Relaxed point defects in Mo (Im-3m)

Each is one defect in a periodic cell, named by the atoms that it adds and removes. Nearby atoms may have rearranged, and its site needn't be the most stable one. Unless it was free, the lattice is the bulk crystal's, which may come from another functional.

Te in place of one Mo atom (Mo53Te), relaxed in r2SCAN:
54
Lattice="0 0 -9.4528 0 9.4528 0 9.4528 0 0" pbc="T T T"
Mo 4.726 1.583 -7.87
Mo 1.583 4.726 -7.87
Mo 4.726 4.726 -7.88
Mo 7.87 4.726 -7.87
Mo 4.726 7.87 -7.87
Mo 1.604 1.604 -7.849
Mo 7.849 1.604 -7.849
Mo 1.604 7.849 -7.849
Mo 7.849 7.849 -7.849
Mo 0 0 -6.271
Mo 3.159 0 -6.294
Mo 6.294 0 -6.294
Mo 0 3.159 -6.294
Mo 3.154 3.154 -6.299
Mo 6.299 3.154 -6.299
Mo 0 6.294 -6.294
Mo 3.154 6.299 -6.299
Mo 6.299 6.299 -6.299
Mo 1.583 1.583 -4.726
Mo 4.726 1.573 -4.726
Mo 7.87 1.583 -4.726
Mo 1.573 4.726 -4.726
Mo 4.726 4.726 -4.726
Mo 7.88 4.726 -4.726
Mo 1.583 7.87 -4.726
Mo 4.726 7.88 -4.726
Mo 7.87 7.87 -4.726
Mo 0 0 -3.182
Mo 3.159 0 -3.159
Mo 6.294 0 -3.159
Mo 0 3.159 -3.159
Mo 3.154 3.154 -3.154
Mo 6.299 3.154 -3.154
Mo 0 6.294 -3.159
Mo 3.154 6.299 -3.154
Mo 6.299 6.299 -3.154
Mo 1.604 1.604 -1.604
Mo 4.726 1.583 -1.583
Mo 7.849 1.604 -1.604
Mo 1.583 4.726 -1.583
Mo 4.726 4.726 -1.573
Mo 7.87 4.726 -1.583
Mo 1.604 7.849 -1.604
Mo 7.849 7.849 -1.604
Mo 4.726 7.87 -1.583
Te 0 0 0
Mo 3.182 0 0
Mo 6.271 0 0
Mo 0 3.182 0
Mo 3.159 3.159 0
Mo 6.294 3.159 0
Mo 0 6.271 0
Mo 3.159 6.294 0
Mo 6.294 6.294 0
